Relaxed structures from a DFT study of a free-standing (01-12) film of 7 cation layers cut from α (corundum, R-3c) Ga2O3; indexed on a 5.0 × 5.0 × 13.4 Å cell, bare

They can include metastable forms, forms that only their symmetry keeps from distorting, and reference structures, such as a clean host or a free molecule. Many lattices were held, and may come from another functional. Learned potentials proposed many of the starting structures, and made any amorphous part.

A film (14 Ga and 21 O atoms), relaxed in r2SCAN+rVV10:
35
Lattice="4.9907 0 0 0 5.3259 0 0 0 26.2" pbc="T T F"
O 4.244 0.593 7.002
O 3.241 3.255 7.004
Ga 4.831 2.37 7.417
Ga 2.654 5.031 7.415
O 1.525 1.184 7.977
O 0.97 3.848 7.977
Ga 0.034 0.016 8.79
Ga 2.461 2.675 8.794
O 4.215 1.935 9.236
O 3.273 4.6 9.233
O 0.763 0.164 10.577
O 1.735 2.829 10.579
Ga 0.007 2.071 10.963
Ga 2.494 4.727 10.958
O 3.477 0.872 11.739
O 4.005 3.534 11.731
Ga 2.503 2.347 12.496
Ga 0.001 5.011 12.453
O 0.762 1.576 12.804
O 1.733 4.239 12.798
O 4.247 5.156 14.235
O 3.263 2.533 14.27
Ga 2.505 4.437 14.549
Ga 4.975 1.696 14.588
O 1.509 0.546 15.32
O 0.992 3.173 15.304
Ga 0.029 4.604 16.065
Ga 2.449 2.149 16.182
O 4.172 1.26 16.466
O 3.235 4.004 16.51
O 0.784 4.595 17.803
O 1.74 1.707 17.876
Ga 2.535 5.154 17.949
Ga 0.053 1.047 18.187
O 3.713 0.391 19.198
